Relaxed surfaces of Co2P (Pnma)

Miller indices refer to the conventional cell with roughly a = 5.6 Å, b = 3.5 Å, c = 6.6 Å. A slab's termination, or an adsorbate's site, needn't be the most stable one. Unless it was free, the lattice is the bulk crystal's, which may come from another functional.

A (210) slab (64 Co and 32 P atoms), relaxed in RPBE:
96
Lattice="11.1531 0 0 3.3402 10.6788 0 0 0 21.7084" pbc="T T F"
P 10.726 0.723 6.994
P 2.231 4.711 7
P 6.82 6.063 6.994
P 9.478 10.05 7
Co 1.267 2.481 7.344
Co 8.513 7.82 7.344
Co 8.306 0.487 7.354
Co 4.4 5.827 7.354
Co 9.874 2.666 7.481
Co 3.823 3.314 7.471
Co 5.968 8.006 7.481
Co 11.07 8.654 7.471
Co 6.166 4.015 7.606
Co 11.238 4.724 7.591
Co 13.412 9.355 7.606
Co 7.332 10.063 7.591
P 3.082 1.315 8.024
Co 5.702 1.394 8.004
P 7.739 2.576 8.017
Co 8.604 5.047 8.005
P 10.328 6.654 8.024
Co 12.949 6.733 8.004
P 3.832 7.916 8.017
Co 4.698 10.387 8.005
P 11.165 3.165 9.192
P 4.639 4.425 9.188
P 7.258 8.504 9.192
P 11.885 9.764 9.188
Co 10.278 0.727 9.314
Co 2.092 4.333 9.325
Co 6.371 6.066 9.314
Co 9.338 9.672 9.325
Co 7.643 0.999 9.713
Co 1.543 1.721 9.706
Co 3.736 6.338 9.713
Co 8.789 7.06 9.706
Co 3.97 2.403 9.819
Co 9.033 3.109 9.812
Co 11.216 7.742 9.819
Co 5.126 8.448 9.812
Co 10.677 5.14 10.138
Co 6.77 10.48 10.138
Co 6.403 3.386 10.155
Co 13.649 8.726 10.155
P 5.502 0.969 10.312
P 8.135 5.021 10.308
P 12.749 6.309 10.312
P 4.229 10.36 10.308
P 8.966 1.531 11.396
P 2.427 2.819 11.401
P 5.06 6.871 11.396
P 9.674 8.159 11.401
Co 11.039 2.7 11.57
Co 4.159 4.454 11.554
Co 7.132 8.039 11.57
Co 11.406 9.793 11.554
Co 10.499 0.098 11.889
Co 1.529 4.731 11.897
Co 6.592 5.437 11.889
Co 8.776 10.07 11.897
Co 1.773 0.78 12.002
Co 6.826 1.502 11.996
Co 9.019 6.119 12.002
Co 2.919 6.841 11.996
Co 4.19 1.774 12.394
Co 8.47 3.507 12.383
Co 11.437 7.113 12.394
Co 4.564 8.847 12.383
P 5.923 3.415 12.52
P 10.55 4.675 12.516
P 13.17 8.755 12.52
P 6.644 10.015 12.516
Co 8.767 1.107 13.704
P 11.387 1.186 13.685
Co 1.958 2.793 13.703
P 2.823 5.264 13.691
Co 4.86 6.446 13.704
P 7.48 6.525 13.685
Co 9.204 8.132 13.703
P 10.07 10.603 13.691
Co 10.477 3.116 14.118
Co 4.396 3.825 14.102
Co 6.571 8.456 14.118
Co 11.643 9.164 14.102
Co 6.739 4.526 14.237
Co 11.841 5.174 14.228
Co 13.985 9.865 14.237
Co 7.934 10.513 14.228
Co 2.049 0.02 14.364
Co 6.162 2.013 14.355
Co 9.295 5.359 14.364
Co 13.409 7.353 14.355
P 3.742 1.778 14.714
P 8.331 3.129 14.708
P 10.989 7.117 14.714
P 4.424 8.469 14.708

A (210) slab with H added as an adsorbate (64 Co, 1 H and 32 P atoms, net moment 4.1 μB), relaxed in RPBE with the first 48 atoms held:
97
Lattice="11.1531 0 0 3.3402 10.6788 0 0 0 21.7084" pbc="T T F"
P 10.726 0.723 5.744
P 6.82 6.063 5.744
P 2.231 4.711 5.75
P 9.478 10.05 5.75
Co 8.306 0.487 6.104
Co 1.267 2.481 6.094
Co 4.4 5.827 6.104
Co 8.513 7.82 6.094
Co 9.874 2.666 6.231
Co 3.823 3.314 6.221
Co 5.968 8.006 6.231
Co 11.07 8.654 6.221
Co 11.238 4.724 6.341
Co 7.332 10.063 6.341
Co 6.166 4.015 6.356
Co 13.412 9.355 6.356
P 3.082 1.315 6.774
Co 5.702 1.394 6.754
P 7.739 2.576 6.767
Co 8.604 5.047 6.755
P 10.328 6.654 6.774
Co 12.949 6.733 6.754
P 3.832 7.916 6.767
Co 4.698 10.387 6.755
P 11.165 3.165 7.942
P 4.639 4.425 7.938
P 7.258 8.504 7.942
P 11.885 9.764 7.938
Co 10.278 0.727 8.064
Co 2.092 4.333 8.075
Co 6.371 6.066 8.064
Co 9.338 9.672 8.075
Co 7.643 0.999 8.463
Co 1.543 1.721 8.456
Co 3.736 6.338 8.463
Co 8.789 7.06 8.456
Co 3.97 2.403 8.569
Co 9.033 3.109 8.562
Co 11.216 7.742 8.569
Co 5.126 8.448 8.562
Co 6.403 3.386 8.905
Co 10.677 5.14 8.888
Co 13.649 8.726 8.905
Co 6.77 10.48 8.888
P 5.502 0.969 9.062
P 8.135 5.021 9.058
P 12.749 6.309 9.062
P 4.229 10.36 9.058
P 5.062 6.869 10.143
P 8.956 1.532 10.15
P 2.42 2.823 10.161
P 9.674 8.155 10.154
Co 11.022 2.703 10.28
Co 4.161 4.457 10.304
Co 7.13 8.044 10.312
Co 11.402 9.786 10.287
Co 10.493 0.091 10.626
Co 1.523 4.727 10.636
Co 6.596 5.439 10.641
Co 8.775 10.069 10.648
Co 2.92 6.843 10.739
Co 1.755 0.791 10.763
Co 6.818 1.499 10.751
Co 9.023 6.112 10.754
Co 8.472 3.509 11.13
Co 11.431 7.093 11.144
Co 4.571 8.855 11.125
Co 4.171 1.775 11.151
P 5.929 3.416 11.271
P 10.548 4.659 11.289
P 13.157 8.748 11.263
P 6.643 10.027 11.26
P 11.366 1.169 12.426
P 2.839 5.272 12.419
Co 4.866 6.451 12.446
P 7.486 6.524 12.439
P 10.071 10.603 12.438
Co 8.782 1.108 12.458
Co 1.952 2.782 12.52
Co 9.208 8.128 12.452
Co 4.403 3.827 12.839
Co 11.641 9.164 12.844
Co 10.489 3.098 12.907
Co 6.577 8.457 12.859
Co 6.745 4.524 12.989
Co 11.861 5.172 13
Co 13.98 9.853 12.98
Co 7.933 10.513 12.976
Co 2.039 0.003 13.11
Co 6.164 2.01 13.108
Co 9.298 5.37 13.122
Co 13.419 7.351 13.096
P 8.334 3.121 13.444
P 3.755 1.776 13.472
P 11.004 7.119 13.454
P 4.428 8.466 13.453
H 11.921 3.603 13.672

A (210) slab with H added as an adsorbate (64 Co, 1 H and 32 P atoms, net moment 1.2 μB), relaxed in RPBE with the first 48 atoms held:
97
Lattice="11.1531 0 0 3.3402 10.6788 0 0 0 21.7084" pbc="T T F"
P 10.726 0.723 5.744
P 6.82 6.063 5.744
P 2.231 4.711 5.75
P 9.478 10.05 5.75
Co 8.306 0.487 6.104
Co 1.267 2.481 6.094
Co 4.4 5.827 6.104
Co 8.513 7.82 6.094
Co 9.874 2.666 6.231
Co 3.823 3.314 6.221
Co 5.968 8.006 6.231
Co 11.07 8.654 6.221
Co 11.238 4.724 6.341
Co 7.332 10.063 6.341
Co 6.166 4.015 6.356
Co 13.412 9.355 6.356
P 3.082 1.315 6.774
Co 5.702 1.394 6.754
P 7.739 2.576 6.767
Co 8.604 5.047 6.755
P 10.328 6.654 6.774
Co 12.949 6.733 6.754
P 3.832 7.916 6.767
Co 4.698 10.387 6.755
P 11.165 3.165 7.942
P 4.639 4.425 7.938
P 7.258 8.504 7.942
P 11.885 9.764 7.938
Co 10.278 0.727 8.064
Co 2.092 4.333 8.075
Co 6.371 6.066 8.064
Co 9.338 9.672 8.075
Co 7.643 0.999 8.463
Co 1.543 1.721 8.456
Co 3.736 6.338 8.463
Co 8.789 7.06 8.456
Co 3.97 2.403 8.569
Co 9.033 3.109 8.562
Co 11.216 7.742 8.569
Co 5.126 8.448 8.562
Co 6.403 3.386 8.905
Co 10.677 5.14 8.888
Co 13.649 8.726 8.905
Co 6.77 10.48 8.888
P 5.502 0.969 9.062
P 8.135 5.021 9.058
P 12.749 6.309 9.062
P 4.229 10.36 9.058
P 8.968 1.535 10.144
P 2.426 2.816 10.149
P 5.061 6.868 10.144
P 9.669 8.159 10.151
Co 11.036 2.699 10.314
Co 4.159 4.451 10.307
Co 7.126 8.039 10.315
Co 11.402 9.795 10.295
Co 10.497 0.095 10.637
Co 1.528 4.729 10.645
Co 6.59 5.43 10.642
Co 8.776 10.073 10.648
Co 6.828 1.504 10.75
Co 2.918 6.841 10.745
Co 1.772 0.776 10.757
Co 9.015 6.118 10.753
Co 4.188 1.773 11.135
Co 8.467 3.512 11.128
Co 11.434 7.109 11.138
Co 4.566 8.847 11.132
P 5.913 3.409 11.286
P 10.548 4.673 11.262
P 13.167 8.752 11.267
P 6.643 10.011 11.267
Co 8.77 1.105 12.447
P 11.385 1.181 12.433
P 2.821 5.263 12.436
Co 4.857 6.44 12.445
P 7.481 6.517 12.436
P 10.063 10.607 12.447
Co 1.951 2.798 12.451
Co 9.203 8.13 12.454
Co 11.638 9.163 12.84
Co 10.479 3.113 12.866
Co 4.383 3.826 12.865
Co 6.566 8.443 12.869
Co 6.74 4.519 12.994
Co 11.839 5.172 12.973
Co 13.98 9.861 12.985
Co 7.928 10.489 12.986
Co 2.037 0.001 13.116
Co 9.297 5.356 13.112
Co 13.406 7.35 13.104
Co 6.136 1.968 13.164
P 3.731 1.761 13.422
P 8.333 3.119 13.427
P 10.99 7.117 13.461
P 4.417 8.459 13.456
H 6.174 1.985 14.653

A (210) slab with N added as an adsorbate (64 Co, 1 N and 32 P atoms, net moment 4.3 μB), relaxed in RPBE with the first 48 atoms held:
97
Lattice="11.1531 0 0 3.3402 10.6788 0 0 0 21.7084" pbc="T T F"
P 10.726 0.723 5.744
P 6.82 6.063 5.744
P 2.231 4.711 5.75
P 9.478 10.05 5.75
Co 8.306 0.487 6.104
Co 1.267 2.481 6.094
Co 4.4 5.827 6.104
Co 8.513 7.82 6.094
Co 9.874 2.666 6.231
Co 3.823 3.314 6.221
Co 5.968 8.006 6.231
Co 11.07 8.654 6.221
Co 11.238 4.724 6.341
Co 7.332 10.063 6.341
Co 6.166 4.015 6.356
Co 13.412 9.355 6.356
P 3.082 1.315 6.774
Co 5.702 1.394 6.754
P 7.739 2.576 6.767
Co 8.604 5.047 6.755
P 10.328 6.654 6.774
Co 12.949 6.733 6.754
P 3.832 7.916 6.767
Co 4.698 10.387 6.755
P 11.165 3.165 7.942
P 4.639 4.425 7.938
P 7.258 8.504 7.942
P 11.885 9.764 7.938
Co 10.278 0.727 8.064
Co 2.092 4.333 8.075
Co 6.371 6.066 8.064
Co 9.338 9.672 8.075
Co 7.643 0.999 8.463
Co 1.543 1.721 8.456
Co 3.736 6.338 8.463
Co 8.789 7.06 8.456
Co 3.97 2.403 8.569
Co 9.033 3.109 8.562
Co 11.216 7.742 8.569
Co 5.126 8.448 8.562
Co 6.403 3.386 8.905
Co 10.677 5.14 8.888
Co 13.649 8.726 8.905
Co 6.77 10.48 8.888
P 5.502 0.969 9.062
P 8.135 5.021 9.058
P 12.749 6.309 9.062
P 4.229 10.36 9.058
P 2.425 2.828 10.147
P 5.057 6.871 10.145
P 8.963 1.529 10.156
P 9.684 8.154 10.155
Co 11.036 2.699 10.318
Co 4.163 4.447 10.293
Co 7.122 8.03 10.31
Co 11.412 9.769 10.287
Co 10.486 0.099 10.647
Co 1.519 4.736 10.642
Co 6.589 5.438 10.64
Co 8.751 10.059 10.626
Co 1.776 0.785 10.741
Co 2.919 6.845 10.742
Co 6.843 1.462 10.773
Co 9.014 6.123 10.753
Co 4.2 1.783 11.136
Co 8.449 3.5 11.128
Co 4.542 8.846 11.137
Co 11.443 7.12 11.161
P 5.945 3.401 11.262
P 10.537 4.671 11.261
P 13.148 8.753 11.293
P 6.625 10.004 11.255
P 11.435 1.239 12.386
P 2.819 5.264 12.428
P 7.477 6.528 12.431
P 9.992 10.588 12.406
Co 1.984 2.814 12.456
Co 4.854 6.456 12.455
Co 9.22 8.146 12.458
Co 8.727 1.043 12.786
Co 4.405 3.846 12.833
Co 10.472 3.119 12.853
Co 6.572 8.451 12.863
Co 6.737 4.526 12.987
Co 11.833 5.173 12.979
Co 11.621 9.238 12.964
Co 13.961 9.944 13.042
Co 7.89 10.511 12.975
Co 6.115 2.008 13.099
Co 9.289 5.367 13.115
Co 13.398 7.323 13.089
Co 5.349 10.677 13.1
P 3.755 1.794 13.457
P 8.342 3.168 13.493
P 10.987 7.125 13.462
P 4.425 8.483 13.452
N 12.52 10.428 13.945
